Relaxed surfaces of TaTiO4 (Cmmm)

Miller indices refer to the conventional cell with roughly a = 6.6 Å, b = 6.8 Å, c = 9.0 Å. A slab's termination, or an adsorbate's site, needn't be the most stable one. Unless it was free, the lattice is the bulk crystal's, which may come from another functional.

A (100) slab (96 O, 24 Ta and 24 Ti atoms), relaxed in r2SCAN:
144
Lattice="6.6885 0 0 0 18.2177 0 0 0 27.6599" pbc="T T F"
O 0 1.518 7.468
O 0 4.554 7.465
O 0 7.59 7.468
O 0 10.627 7.468
O 0 13.663 7.465
O 0 16.699 7.468
Ta 0 0 8.506
Ta 0 9.109 8.506
O 2.097 0 8.626
O 4.592 0 8.626
Ti 0 3.12 8.567
Ti 0 5.989 8.567
O 2.097 9.109 8.626
O 4.592 9.109 8.626
Ti 0 12.229 8.566
Ti 0 15.098 8.566
O 2.043 2.942 8.654
O 4.646 2.942 8.654
O 2.043 6.167 8.654
O 4.646 6.167 8.654
O 2.043 12.051 8.654
O 4.646 12.051 8.654
O 2.043 15.276 8.654
O 4.646 15.276 8.654
Ta 3.344 1.607 9.044
Ti 3.344 4.554 9.003
Ta 3.344 7.502 9.044
Ta 3.344 10.715 9.044
Ti 3.344 13.663 9.003
Ta 3.344 16.611 9.044
O 0 4.554 10.033
O 0 13.663 10.032
O 0 1.435 10.07
O 0 7.673 10.07
O 0 10.544 10.07
O 0 16.782 10.07
O 3.344 4.554 10.816
O 3.344 13.663 10.816
O 3.344 1.47 10.89
O 3.344 7.639 10.89
O 3.344 10.578 10.89
O 3.344 16.748 10.89
Ti 0 4.554 11.949
Ti 0 13.663 11.949
Ta 0 1.637 11.967
Ta 0 7.472 11.967
Ta 0 10.746 11.967
Ta 0 16.581 11.967
O 1.341 0 12.135
O 5.348 0 12.135
O 1.367 2.95 12.105
O 5.321 2.95 12.105
O 1.367 6.159 12.105
O 5.321 6.159 12.105
O 1.341 9.109 12.135
O 5.348 9.109 12.135
O 1.367 12.059 12.105
O 5.322 12.059 12.105
O 1.367 15.268 12.105
O 5.322 15.268 12.105
Ti 3.344 3.223 12.29
Ti 3.344 5.885 12.29
Ti 3.344 12.332 12.29
Ti 3.344 14.994 12.29
Ta 3.344 0 12.4
Ta 3.344 9.109 12.4
O 3.344 1.48 13.57
O 3.344 7.629 13.57
O 3.344 10.588 13.57
O 3.344 16.738 13.57
O 3.344 4.554 13.67
O 3.344 13.663 13.67
O 0 4.554 13.99
O 0 13.663 13.99
O 0 1.48 14.09
O 0 7.629 14.09
O 0 10.588 14.09
O 0 16.738 14.09
Ta 0 0 15.26
Ta 0 9.109 15.26
Ti 0 3.223 15.37
Ti 0 5.886 15.37
Ti 0 12.332 15.37
Ti 0 14.994 15.37
O 2.004 0 15.524
O 4.685 0 15.524
O 2.004 9.109 15.524
O 4.685 9.109 15.524
O 1.977 2.95 15.555
O 4.711 2.95 15.555
O 1.977 6.159 15.555
O 4.711 6.159 15.555
O 1.977 12.059 15.555
O 4.711 12.059 15.555
O 1.977 15.268 15.555
O 4.711 15.268 15.555
Ta 3.344 1.637 15.693
Ti 3.344 4.554 15.711
Ta 3.344 7.472 15.693
Ta 3.344 10.746 15.693
Ti 3.344 13.663 15.711
Ta 3.344 16.581 15.693
O 0 1.47 16.77
O 0 4.554 16.844
O 0 7.639 16.77
O 0 10.578 16.77
O 0 13.663 16.844
O 0 16.748 16.77
O 3.344 1.436 17.59
O 3.344 4.554 17.627
O 3.344 7.673 17.59
O 3.344 10.544 17.59
O 3.344 13.663 17.627
O 3.344 16.782 17.59
Ta 0 1.607 18.616
Ta 0 7.502 18.616
Ta 0 10.715 18.616
Ta 0 16.611 18.616
Ti 0 4.554 18.657
Ti 0 13.663 18.657
O 1.248 0 19.034
O 5.441 0 19.034
O 1.301 2.942 19.006
O 5.387 2.942 19.006
O 1.301 6.167 19.006
O 5.387 6.167 19.006
O 1.248 9.109 19.034
O 5.441 9.109 19.034
O 1.301 12.051 19.006
O 5.387 12.051 19.006
O 1.301 15.276 19.006
O 5.387 15.276 19.006
Ti 3.344 3.12 19.093
Ti 3.344 5.989 19.093
Ti 3.344 12.229 19.093
Ti 3.344 15.098 19.093
Ta 3.344 0 19.154
Ta 3.344 9.109 19.154
O 3.344 1.518 20.192
O 3.344 4.554 20.195
O 3.344 7.591 20.192
O 3.344 10.627 20.192
O 3.344 13.663 20.195
O 3.344 16.699 20.192
